Relaxed point defects in PbSe (Fm-3m)

Each is one defect in a periodic cell, named by the atoms that it adds and removes. Nearby atoms may have rearranged, and its site needn't be the most stable one. Unless it was free, the lattice is the bulk crystal's, which may come from another functional.

One interstitial Fe atom (FePb27Se27, atomic moments summing to 2.5 μB), loosely relaxed in r2SCAN+rVV10:
55
Lattice="9.2094 0 -9.2094 0 9.2094 -9.2094 9.2094 9.2094 0" pbc="T T T"
Se 9.214 9.184 -15.357
Pb 12.279 9.233 -15.364
Pb 9.217 12.245 -15.36
Se 12.365 12.35 -15.292
Se 15.313 15.235 -15.317
Pb 15.341 18.361 -15.346
Fe 13.676 14.071 -13.671
Se 15.28 12.35 -12.362
Se 9.281 6.138 -12.302
Se 12.284 9.124 -12.284
Pb 9.211 9.224 -12.298
Pb 15.354 9.242 -12.283
Se 6.147 9.275 -12.276
Se 9.166 12.28 -12.296
Se 12.269 15.383 -12.263
Pb 6.369 6.312 -12.051
Pb 12.173 12.097 -12.148
Se 12.295 6.128 -9.27
Se 6.157 12.26 -9.287
Se 9.222 3.062 -9.224
Pb 3.072 6.129 -9.187
Pb 9.207 6.123 -9.207
Se 3.085 9.202 -9.211
Pb 6.15 9.211 -9.195
Se 9.226 9.198 -9.217
Pb 12.294 9.218 -9.219
Se 15.36 9.184 -9.21
Pb 15.362 12.246 -9.228
Pb 3.089 12.261 -9.197
Pb 9.222 12.259 -9.22
Pb 6.157 15.329 -9.195
Se 9.22 15.336 -9.223
Pb 9.221 18.407 -9.221
Se 6.146 6.12 -9.142
Se 12.289 12.277 -9.147
Pb 12.065 6.3 -6.358
Se 6.192 2.975 -6.201
Se 3.046 6.181 -6.158
Pb 9.186 9.204 -6.15
Pb 6.205 12.175 -6.238
Pb 9.181 15.32 -6.162
Pb 3.076 3.087 -6.14
Pb 6.12 6.106 -6.115
Se 9.156 6.113 -6.15
Se 6.141 9.111 -6.137
Se 12.273 9.277 -6.15
Se 9.265 12.253 -6.148
Pb 3.068 0.026 -3.082
Pb 6.145 3.098 -3.08
Pb 3.089 6.123 -3.08
Pb 9.19 6.133 -3.077
Se 9.214 9.207 -3.076
Pb 9.19 12.265 -3.086
Se 3.038 3.041 -3.034
Se 6.162 6.188 -3.046

One interstitial Fe atom (FePb27Se27, charge +1, atomic moments summing to 3 μB), relaxed in r2SCAN+rVV10:
55
Lattice="9.2094 0 -9.2094 0 9.2094 -9.2094 9.2094 9.2094 0" pbc="T T T"
Se 9.246 9.189 -15.302
Se 12.367 12.346 -15.254
Se 15.322 15.212 -15.226
Fe 13.594 13.85 -13.649
Pb 9.141 9.186 -12.33
Pb 15.314 9.22 -12.317
Pb 18.355 12.263 -12.305
Se 15.338 12.387 -12.308
Se 9.325 6.13 -12.249
Pb 6.267 6.273 -12.171
Se 12.328 9.117 -12.239
Se 6.181 9.311 -12.239
Se 9.167 12.278 -12.24
Se 12.337 15.359 -12.239
Pb 12.052 12.022 -12.077
Se 9.249 3.065 -9.171
Pb 9.161 6.105 -9.24
Se 12.335 6.129 -9.241
Se 3.117 9.204 -9.172
Pb 6.086 9.196 -9.247
Se 9.257 9.196 -9.165
Pb 12.236 9.168 -9.242
Se 15.393 9.195 -9.162
Se 6.167 12.27 -9.245
Pb 9.144 12.256 -9.226
Pb 15.324 12.26 -9.246
Se 9.258 15.336 -9.166
Pb 12.233 15.328 -9.194
Se 6.177 6.118 -9.099
Se 12.323 12.278 -9.131
Pb 12.1 6.313 -6.332
Pb 6.202 12.148 -6.257
Pb 9.162 3.033 -6.179
Pb 3.014 9.189 -6.198
Pb 9.132 9.173 -6.177
Pb 15.299 9.169 -6.181
Pb 12.241 12.296 -6.153
Pb 9.139 15.313 -6.175
Se 6.202 2.977 -6.149
Pb 6.08 6.081 -6.146
Se 9.175 6.114 -6.1
Se 3.06 6.178 -6.132
Se 6.173 9.095 -6.093
Se 12.321 9.289 -6.104
Se 9.289 12.263 -6.095
Pb 6.079 3.089 -3.114
Pb 3.056 6.081 -3.119
Pb 9.156 6.132 -3.088
Pb 12.221 9.226 -3.109
Se 3.072 3.042 -3.014
Se 6.206 6.214 -2.977
Se 9.261 9.207 -3.029
Pb 3.029 3.034 -0.024
Pb 6.12 6.128 -0.011
Pb 9.16 9.186 -0.045

One interstitial Fe atom (FePb27Se27, charge +3, atomic moments summing to 4.4 μB), loosely relaxed in r2SCAN+rVV10:
55
Lattice="9.2094 0 -9.2094 0 9.2094 -9.2094 9.2094 9.2094 0" pbc="T T T"
Se 9.217 9.2 -15.302
Se 12.414 12.43 -15.198
Se 15.249 15.217 -15.198
Fe 13.831 13.795 -13.776
Se 12.411 15.217 -12.355
Se 12.313 9.096 -12.256
Pb 9.174 9.206 -12.304
Se 15.262 12.441 -12.342
Se 9.293 6.126 -12.247
Se 6.162 9.325 -12.236
Se 9.157 12.295 -12.243
Pb 12.014 11.996 -12.062
Pb 6.373 6.413 -12.026
Se 12.312 6.116 -9.258
Se 9.227 3.078 -9.174
Pb 9.182 6.13 -9.212
Se 3.099 9.199 -9.184
Pb 6.095 9.203 -9.219
Se 9.235 9.194 -9.167
Pb 12.229 9.169 -9.245
Se 15.366 9.207 -9.157
Pb 18.375 9.194 -9.235
Se 6.155 12.29 -9.24
Pb 9.169 12.252 -9.223
Pb 15.321 12.252 -9.19
Se 9.235 15.328 -9.169
Pb 12.241 15.331 -9.207
Se 6.153 6.123 -9.111
Se 12.302 12.284 -9.138
Pb 12.022 6.36 -6.376
Pb 6.337 11.993 -6.382
Pb 9.131 3.029 -6.162
Pb 3.001 9.148 -6.192
Pb 9.149 9.174 -6.17
Pb 15.296 9.182 -6.164
Pb 12.235 12.272 -6.157
Pb 9.186 15.33 -6.157
Se 6.167 3.006 -6.138
Pb 6.09 6.09 -6.132
Se 9.14 6.12 -6.089
Se 3.034 6.184 -6.148
Se 6.145 9.097 -6.085
Se 12.294 9.293 -6.104
Se 9.26 12.287 -6.098
Pb 6.092 3.099 -3.093
Pb 3.057 6.089 -3.095
Pb 9.163 6.141 -3.067
Pb 6.109 9.189 -3.083
Pb 12.231 9.186 -3.1
Pb 9.207 12.251 -3.079
Se 3.049 3.009 -3.022
Se 6.187 6.21 -3.002
Se 9.244 9.209 -3.034
Pb 3.025 3.024 -0.054
Pb 6.121 6.136 -0.022

One interstitial Co atom (CoPb27Se27, charge +3, atomic moments summing to 3.4 μB), relaxed in r2SCAN+rVV10:
55
Lattice="9.2094 0 -9.2094 0 9.2094 -9.2094 9.2094 9.2094 0" pbc="T T T"
Se 9.217 9.2 -15.329
Se 15.27 15.25 -15.258
Se 12.389 12.429 -15.243
Co 13.802 13.865 -13.831
Se 15.251 12.455 -12.378
Se 12.375 15.249 -12.359
Se 9.274 6.156 -12.277
Se 12.299 9.106 -12.276
Pb 9.186 9.247 -12.316
Pb 15.32 9.244 -12.309
Se 6.159 9.309 -12.261
Se 9.147 12.326 -12.272
Pb 6.332 6.371 -12.085
Pb 12.072 12.04 -12.13
Se 12.304 6.151 -9.272
Pb 12.244 9.223 -9.257
Se 6.148 12.326 -9.271
Se 9.217 3.106 -9.207
Pb 9.193 6.145 -9.224
Se 3.091 9.2 -9.203
Pb 6.102 9.249 -9.232
Se 9.221 9.203 -9.2
Se 15.36 9.211 -9.197
Pb 18.386 9.233 -9.241
Pb 9.181 12.27 -9.234
Se 12.29 12.316 -9.163
Pb 15.323 12.26 -9.217
Se 9.223 15.35 -9.199
Pb 12.245 15.347 -9.236
Se 6.141 6.158 -9.147
Pb 12.049 6.35 -6.37
Pb 6.293 12.04 -6.347
Se 6.169 3.044 -6.17
Pb 9.16 3.039 -6.17
Se 3.052 6.197 -6.159
Pb 3.025 9.208 -6.187
Pb 9.161 9.222 -6.175
Pb 15.31 9.221 -6.171
Pb 12.248 12.282 -6.169
Pb 9.182 15.346 -6.171
Pb 6.093 6.112 -6.138
Se 9.149 6.15 -6.118
Se 6.147 9.105 -6.122
Se 12.285 9.289 -6.137
Se 9.259 12.314 -6.13
Pb 6.104 3.094 -3.103
Pb 3.069 6.112 -3.118
Pb 9.183 6.157 -3.078
Se 9.223 9.212 -3.061
Pb 12.245 9.222 -3.11
Pb 9.201 12.259 -3.098
Se 3.038 3.046 -3.043
Se 6.166 6.215 -3.044
Pb 3.04 3.037 -0.052
Pb 6.134 6.154 -0.027

One interstitial Co atom (CoPb27Se27, charge +1, atomic moments summing to 1.9 μB), relaxed in r2SCAN+rVV10:
55
Lattice="9.2094 0 -9.2094 0 9.2094 -9.2094 9.2094 9.2094 0" pbc="T T T"
Pb 12.263 9.207 -15.359
Se 9.211 9.176 -15.338
Se 12.371 12.371 -15.269
Se 15.267 15.187 -15.254
Pb 15.331 18.373 -15.349
Co 13.62 13.947 -13.6
Se 15.286 12.375 -12.354
Se 9.276 6.126 -12.288
Se 12.288 9.123 -12.272
Pb 9.187 9.193 -12.298
Pb 15.341 9.215 -12.282
Se 6.149 9.277 -12.269
Se 9.158 12.278 -12.277
Se 12.284 15.364 -12.265
Pb 6.321 6.284 -12.114
Pb 12.108 12.055 -12.133
Se 12.3 6.126 -9.264
Se 6.142 12.261 -9.266
Se 9.221 3.063 -9.212
Pb 3.053 6.129 -9.171
Pb 9.199 6.112 -9.202
Se 3.082 9.198 -9.2
Pb 6.123 9.198 -9.197
Se 9.219 9.188 -9.205
Pb 12.276 9.189 -9.208
Se 15.355 9.176 -9.197
Pb 15.344 12.244 -9.209
Pb 3.065 12.255 -9.21
Pb 9.184 12.254 -9.205
Se 12.289 12.274 -9.155
Pb 6.148 15.326 -9.186
Se 9.22 15.329 -9.21
Se 6.144 6.105 -9.138
Pb 12.115 6.268 -6.316
Se 6.183 2.968 -6.17
Pb 9.189 3.03 -6.157
Pb 6.202 12.16 -6.215
Pb 9.179 15.324 -6.153
Pb 3.059 3.086 -6.129
Pb 6.108 6.088 -6.112
Se 9.148 6.104 -6.133
Se 3.03 6.18 -6.14
Se 6.135 9.079 -6.123
Pb 9.18 9.189 -6.147
Se 12.285 9.273 -6.136
Se 9.276 12.26 -6.13
Pb 6.107 3.087 -3.076
Pb 3.078 6.101 -3.085
Pb 9.169 6.135 -3.058
Se 9.216 9.199 -3.065
Pb 12.261 9.23 -3.076
Pb 9.184 12.256 -3.083
Se 3.044 3.053 -3.032
Se 6.152 6.182 -3.019
Pb 9.2 9.195 -0.009

One interstitial Co atom (CoPb27Se27, charge -1), relaxed in r2SCAN+rVV10:
55
Lattice="9.2094 0 -9.2094 0 9.2094 -9.2094 9.2094 9.2094 0" pbc="T T T"
Se 9.215 9.185 -15.35
Pb 12.292 9.249 -15.339
Pb 9.233 12.263 -15.337
Se 12.366 12.376 -15.265
Se 15.331 15.269 -15.327
Pb 15.332 18.397 -15.34
Co 13.781 14.19 -13.842
Se 15.262 12.375 -12.367
Se 9.306 6.1 -12.286
Se 12.267 9.131 -12.273
Pb 9.218 9.185 -12.292
Pb 15.338 9.246 -12.293
Se 6.118 9.317 -12.298
Se 9.123 12.232 -12.291
Pb 9.198 15.321 -12.276
Se 12.303 15.276 -12.295
Pb 12.29 18.4 -12.294
Pb 6.228 6.258 -12.199
Pb 12.252 12.279 -12.235
Se 12.293 6.106 -9.315
Se 6.128 12.231 -9.296
Se 9.207 3.056 -9.211
Pb 9.211 6.119 -9.208
Se 3.068 9.185 -9.204
Pb 6.127 9.187 -9.203
Se 9.209 9.194 -9.209
Pb 12.286 9.19 -9.22
Se 15.355 9.182 -9.223
Pb 3.085 12.263 -9.186
Pb 9.223 12.257 -9.2
Pb 15.358 12.263 -9.218
Pb 6.146 15.32 -9.225
Se 9.208 15.336 -9.21
Pb 12.279 15.319 -9.196
Pb 9.211 18.399 -9.209
Se 6.132 6.099 -9.119
Se 12.286 12.237 -9.118
Pb 12.163 6.266 -6.252
Se 6.208 2.975 -6.208
Se 3.023 6.204 -6.186
Se 6.146 9.129 -6.152
Pb 6.186 12.275 -6.171
Pb 3.091 3.118 -6.12
Pb 6.116 6.108 -6.124
Se 9.102 6.103 -6.126
Pb 9.197 9.187 -6.132
Se 12.294 9.319 -6.123
Se 9.303 12.234 -6.135
Pb 9.22 15.318 -6.139
Pb 6.137 3.115 -3.077
Pb 3.089 6.11 -3.092
Se 9.198 9.183 -3.064
Pb 9.205 12.262 -3.062
Se 3.003 2.98 -3.004
Se 6.185 6.2 -3.024

One interstitial Co atom (CoPb27Se27, atomic moments summing to 1.5 μB), loosely relaxed in r2SCAN+rVV10:
55
Lattice="9.2094 0 -9.2094 0 9.2094 -9.2094 9.2094 9.2094 0" pbc="T T T"
Pb 12.256 9.198 -15.356
Pb 9.198 12.248 -15.35
Pb 15.316 18.359 -15.352
Se 9.212 9.19 -15.336
Se 12.371 12.356 -15.263
Se 15.318 15.233 -15.297
Co 13.711 14.043 -13.675
Se 9.282 6.111 -12.287
Se 12.276 9.136 -12.256
Pb 9.189 9.186 -12.298
Pb 15.332 9.208 -12.281
Se 6.132 9.285 -12.272
Se 9.158 12.247 -12.271
Se 15.275 12.356 -12.35
Pb 9.186 15.333 -12.27
Se 12.275 15.331 -12.255
Pb 12.142 12.113 -12.157
Pb 6.33 6.284 -12.089
Se 12.29 6.116 -9.267
Se 6.139 12.245 -9.261
Se 9.215 3.055 -9.203
Pb 9.198 6.114 -9.204
Se 3.068 9.202 -9.188
Pb 6.113 9.192 -9.197
Se 9.22 9.206 -9.193
Pb 12.27 9.18 -9.213
Se 15.353 9.191 -9.198
Pb 15.329 12.25 -9.221
Pb 3.063 12.256 -9.198
Pb 9.183 12.259 -9.208
Pb 6.148 15.325 -9.192
Se 9.214 15.331 -9.201
Pb 12.267 15.33 -9.192
Se 6.132 6.108 -9.129
Se 12.278 12.249 -9.141
Pb 12.097 6.259 -6.315
Se 6.189 2.972 -6.17
Pb 6.206 12.184 -6.225
Pb 9.182 15.318 -6.153
Pb 3.059 3.086 -6.128
Pb 6.102 6.096 -6.103
Se 9.14 6.107 -6.125
Se 3.04 6.175 -6.144
Se 6.143 9.118 -6.124
Pb 9.173 9.181 -6.141
Se 12.284 9.274 -6.122
Se 9.271 12.244 -6.128
Pb 6.114 3.098 -3.072
Pb 3.087 6.094 -3.088
Se 9.205 9.203 -3.052
Pb 12.254 9.19 -3.087
Pb 9.172 12.255 -3.083
Se 3.039 3.017 -3.018
Se 6.155 6.179 -3.03
Pb 9.183 9.181 -0.009

One interstitial Co atom (CoPb27Se27, charge +2, atomic moments summing to 2.7 μB), relaxed in r2SCAN+rVV10:
55
Lattice="9.2094 0 -9.2094 0 9.2094 -9.2094 9.2094 9.2094 0" pbc="T T T"
Pb 12.222 9.216 -15.404
Pb 18.368 15.344 -15.388
Se 9.221 9.213 -15.322
Se 15.284 15.253 -15.251
Se 12.399 12.434 -15.235
Co 13.813 13.893 -13.818
Se 15.274 12.469 -12.354
Se 9.281 6.147 -12.266
Se 12.308 9.13 -12.268
Pb 9.172 9.227 -12.328
Se 6.17 9.337 -12.251
Pb 15.312 9.252 -12.317
Se 9.165 12.301 -12.26
Se 12.383 15.253 -12.346
Pb 6.338 6.376 -12.083
Pb 12.072 12.067 -12.14
Se 12.306 6.144 -9.262
Pb 12.231 9.199 -9.264
Pb 18.374 9.217 -9.253
Se 6.161 12.299 -9.256
Pb 12.238 15.343 -9.257
Se 9.227 3.091 -9.194
Pb 9.181 6.134 -9.235
Pb 15.33 6.154 -9.227
Se 3.099 9.214 -9.201
Pb 6.089 9.226 -9.247
Se 9.234 9.214 -9.188
Se 15.369 9.22 -9.18
Pb 9.17 12.271 -9.249
Se 12.297 12.291 -9.162
Pb 15.31 12.277 -9.25
Se 9.23 15.353 -9.191
Se 6.155 6.147 -9.14
Pb 12.047 6.338 -6.37
Pb 6.28 12.066 -6.346
Se 6.174 3.025 -6.161
Pb 9.166 3.054 -6.18
Pb 6.089 6.111 -6.152
Se 3.045 6.208 -6.166
Pb 9.154 9.198 -6.186
Pb 15.293 9.178 -6.182
Pb 12.238 12.295 -6.18
Se 9.156 6.144 -6.115
Se 6.153 9.129 -6.115
Se 12.288 9.3 -6.135
Se 9.26 12.293 -6.124
Pb 6.09 3.114 -3.121
Pb 3.056 6.113 -3.119
Pb 9.192 6.154 -3.087
Se 9.242 9.221 -3.052
Pb 12.236 9.178 -3.127
Pb 9.167 12.275 -3.108
Se 3.051 3.026 -3.04
Se 6.185 6.24 -3.027
Pb 3.026 3.056 -0.043
